Relaxed surfaces of NdCu3Ni4O12 (Immm)

Miller indices refer to the conventional cell with roughly a = 7.0 Å, b = 9.7 Å, c = 5.8 Å. A slab's termination, or an adsorbate's site, needn't be the most stable one. Unless it was free, the lattice is the bulk crystal's, which may come from another functional.

A (001) slab (12 Cu, 4 Nd, 16 Ni and 48 O atoms, net moment 20 μB), relaxed in r2SCAN:
80
Lattice="6.874 0 0 0 9.6563 0 0 0 27.5863" pbc="T T F"
O 3.383 4.163 7.342
O 3.383 5.493 7.342
Ni 2.944 2.836 8.637
Ni 2.944 6.82 8.637
Nd 6.747 0 9.069
O 4.673 1.303 9.142
O 4.673 8.354 9.142
Cu 3.413 0 9.338
O 2.084 1.227 9.309
O 1.279 3.45 9.312
O 5.714 3.595 9.302
Cu 0.174 4.828 9.329
O 5.714 6.061 9.302
O 1.279 6.206 9.312
O 2.084 8.429 9.309
Cu 4.492 4.828 9.749
O 3.545 3.336 10.43
O 3.545 6.32 10.43
Ni 5.117 2.338 10.741
Ni 5.117 7.318 10.741
Ni 1.536 2.345 10.846
Ni 1.536 7.311 10.846
O 6.698 1.39 10.853
O 6.698 8.266 10.853
Cu 6.669 0 12.257
O 4.567 1.26 12.341
O 5.367 3.548 12.29
O 1.178 3.551 12.307
Nd 3.21 4.828 12.308
Cu 6.707 4.828 12.332
O 1.178 6.106 12.307
O 5.367 6.108 12.29
O 4.567 8.396 12.341
Cu 3.267 0 12.4
O 1.958 1.262 12.381
O 1.958 8.394 12.381
O 6.702 1.589 13.616
O 6.702 8.067 13.616
Ni 1.548 2.414 13.818
Ni 4.985 2.414 13.768
Ni 1.548 7.242 13.818
Ni 4.985 7.242 13.768
O 3.265 3.239 13.971
O 3.265 6.418 13.971
O 1.13 3.568 15.245
O 5.395 3.566 15.205
Cu 6.704 4.828 15.186
O 1.13 6.088 15.245
O 5.395 6.09 15.205
Cu 3.27 0 15.255
Nd 6.647 0 15.278
O 1.93 1.28 15.297
O 4.615 1.278 15.28
Cu 3.232 4.828 15.329
O 1.93 8.376 15.297
O 4.615 8.379 15.28
Ni 4.973 2.483 16.74
O 3.261 3.438 16.734
O 3.261 6.218 16.734
Ni 4.973 7.173 16.74
Ni 1.68 2.49 16.846
Ni 1.68 7.166 16.846
O 0.108 1.492 17.156
O 0.108 8.164 17.156
Cu 1.055 0 17.838
Cu 6.85 4.828 18.248
Cu 3.611 0 18.257
O 2.277 1.233 18.285
O 4.716 1.378 18.274
O 5.521 3.601 18.278
O 5.521 6.055 18.278
O 4.716 8.278 18.274
O 2.277 8.424 18.285
O 1.236 3.526 18.444
O 1.236 6.131 18.444
Nd 3.31 4.828 18.517
Ni 6.381 1.992 18.949
Ni 6.381 7.665 18.949
O 6.82 0.665 20.245
O 6.82 8.991 20.245

A (001) slab (12 Cu, 4 Nd, 16 Ni and 48 O atoms, net moment 8 μB), relaxed in r2SCAN with the first 40 atoms held:
80
Lattice="6.874 0 0 0 9.6563 0 0 0 26.2536" pbc="T T F"
Nd 0 0 10.777
Cu 3.437 0 10.777
O 2.088 1.255 10.777
O 4.786 1.255 10.777
O 1.312 3.566 10.777
O 5.562 3.566 10.777
Cu 0 4.828 10.777
Cu 3.437 4.828 10.777
O 1.312 6.09 10.777
O 5.562 6.09 10.777
O 2.088 8.402 10.777
O 4.786 8.402 10.777
O 3.437 3.227 12.109
O 3.437 6.43 12.109
Ni 1.718 2.414 12.285
Ni 5.155 2.414 12.285
Ni 1.718 7.242 12.285
Ni 5.155 7.242 12.285
O 0 1.602 12.46
O 0 8.055 12.46
Cu 0 0 13.793
Cu 3.437 0 13.793
O 2.125 1.262 13.793
O 4.749 1.262 13.793
O 1.349 3.573 13.793
O 5.525 3.573 13.793
Cu 0 4.828 13.793
Nd 3.437 4.828 13.793
O 1.349 6.083 13.793
O 5.525 6.083 13.793
O 2.125 8.394 13.793
O 4.749 8.394 13.793
O 0 1.602 15.126
O 0 8.055 15.126
Ni 1.718 2.414 15.301
Ni 5.155 2.414 15.301
Ni 1.718 7.242 15.301
Ni 5.155 7.242 15.301
O 3.437 3.227 15.477
O 3.437 6.43 15.477
Nd 3.437 4.828 7.642
Cu 0 0 7.948
O 1.362 3.62 7.938
O 5.512 3.62 7.938
O 1.362 6.037 7.938
O 5.512 6.037 7.938
O 2.081 1.2 7.995
O 4.793 1.2 7.995
O 2.081 8.456 7.995
O 4.793 8.456 7.995
Cu 3.437 0 8.115
Cu 0 4.828 8.072
O 0 1.684 9.11
O 0 7.973 9.11
Ni 1.713 2.447 9.298
Ni 5.161 2.447 9.298
Ni 1.713 7.209 9.298
Ni 5.161 7.209 9.298
O 3.437 3.291 9.372
O 3.437 6.365 9.372
O 1.337 3.628 16.632
O 5.537 3.628 16.632
Cu 0 4.828 16.585
O 1.337 6.029 16.632
O 5.537 6.029 16.632
Cu 3.437 0 16.728
O 2.076 1.237 16.772
O 4.798 1.237 16.772
O 2.076 8.419 16.772
O 4.798 8.419 16.772
Cu 3.437 4.828 17.045
Nd 0 0 17.134
Ni 1.733 2.568 18.135
Ni 5.141 2.568 18.135
Ni 1.733 7.088 18.135
Ni 5.141 7.088 18.135
O 3.437 3.319 18.381
O 3.437 6.337 18.381
O 0 1.955 18.567
O 0 7.701 18.567

A (011) slab (9 Cu, 3 Nd, 12 Ni and 36 O atoms, net moment 8 μB), relaxed in r2SCAN with the first 20 atoms held:
60
Lattice="6.6501 0 0 -3.0974 5.8847 0 0 0 29.645" pbc="T T F"
O 0.531 1.213 12.877
O 2.727 4.85 12.877
O 4.312 1.411 13.264
Ni -0.78 2.478 13.545
Cu 2.545 2.478 13.545
Cu -2.329 5.421 13.545
Ni 0.996 5.421 13.545
O 0.778 3.545 13.827
O 2.363 0.106 14.214
O 4.559 3.744 14.214
O -0.813 2.067 15.439
O 1.345 5.642 15.439
O 3.103 2.141 15.524
Ni 2.725 0.362 16.104
Cu 6.05 0.362 16.104
Nd 1.177 3.304 16.104
Ni 4.502 3.304 16.104
O -0.75 4.468 16.683
O 1.009 0.967 16.768
O 3.167 4.542 16.768
O -1.081 4.417 7.929
O -2.994 5.841 7.949
Ni 1.909 0.377 8.413
Cu 5.477 1.15 8.387
O 3.874 0.009 8.47
O 4.068 2.319 8.497
Ni 3.877 4.112 8.559
Cu 0.538 4.062 8.659
O 0.273 2.255 9.047
O 2.176 3.89 9.332
O 1.843 0.445 10.365
O 5.878 0.433 10.559
O 4.095 4.048 10.556
Nd 3.884 1.614 10.76
Ni 0.551 1.648 11.02
Cu -0.945 4.623 11.107
Ni 2.411 4.568 11.089
O 2.021 2.774 11.623
O 0.698 5.199 11.635
O -0.749 2.87 11.685
O 3.043 0.638 17.996
O 4.406 2.899 18.004
O 1.602 3.048 18.378
Cu 4.677 1.192 18.527
Ni 1.358 1.181 18.648
Ni 3.141 4.136 18.645
Cu -0.248 4.165 18.664
O -0.35 1.778 19.06
O -1.971 5.208 19.079
O 1.82 5.367 19.057
O 3.026 3.79 20.546
O 1.61 1.447 20.554
O 0.219 3.885 20.592
Ni -0.175 2.048 20.983
Ni 1.662 5.091 20.981
Cu 3.28 2.038 21.12
Nd -1.677 5.031 21.427
O 6.108 0.33 21.566
O 3.498 0.308 21.694
O 4.911 2.651 21.695

A (101) slab (9 Cu, 3 Nd, 12 Ni and 36 O atoms, net moment 8.1 μB), relaxed in r2SCAN with the first 24 atoms held:
60
Lattice="6.6501 0 0 -0.3607 6.6403 0 0 0 29.0115" pbc="T T F"
O 3.385 1.749 12.183
O 1.563 3.475 12.183
O 5.479 3.456 12.294
O 3.154 5.659 12.294
O 5.464 0.582 12.694
O 0.285 5.487 12.694
Cu 0.408 0.431 13.56
Ni 3.733 0.431 13.56
Ni 0.228 3.751 13.56
Nd 3.553 3.751 13.56
O 2.003 0.279 14.426
O 0.17 2.015 14.426
O 3.952 1.843 14.825
O 1.626 4.046 14.825
O 5.543 4.027 14.937
O 3.721 5.753 14.937
Cu 2.184 2.306 15.827
Ni 5.509 2.306 15.827
Ni 2.004 5.626 15.827
Cu 5.329 5.626 15.827
O 5.476 0.585 16.717
O 0.287 5.5 16.717
O 2.743 0.567 16.829
O 0.417 2.769 16.829
O 2.397 0.341 7.664
O 0.21 2.412 7.664
O 3.332 1.334 8.092
O 1.151 3.4 8.092
Nd 0.259 0.273 8.916
Cu 2.927 3.091 8.986
Ni 6.311 3.397 9.205
Ni 3.05 6.486 9.205
O 4.622 2.922 9.788
O 2.667 4.774 9.788
O 4.914 0.121 10.163
O -0.146 4.913 10.163
O 1.961 0.291 10.429
O 0.184 1.974 10.429
Ni 5.097 1.83 11.29
Cu 1.785 1.885 11.33
Ni 1.551 5.189 11.29
Cu 4.973 5.251 11.348
O 4.238 2.61 17.219
O 2.377 4.373 17.219
Nd 0.872 0.921 18.132
Ni 4.142 0.873 18.11
Ni 0.647 4.183 18.11
Cu 3.944 4.164 18.062
O 5.524 4.047 18.998
O 3.741 5.735 18.998
O 5.591 1.001 19.54
O 0.697 5.637 19.54
O 2.817 1.11 19.568
O 0.956 2.873 19.568
Cu 5.481 5.787 19.764
Ni 5.787 2.678 20.209
Ni 2.36 5.923 20.209
Cu 2.659 2.807 20.373
O 4.324 2.763 21.098
O 2.524 4.468 21.098
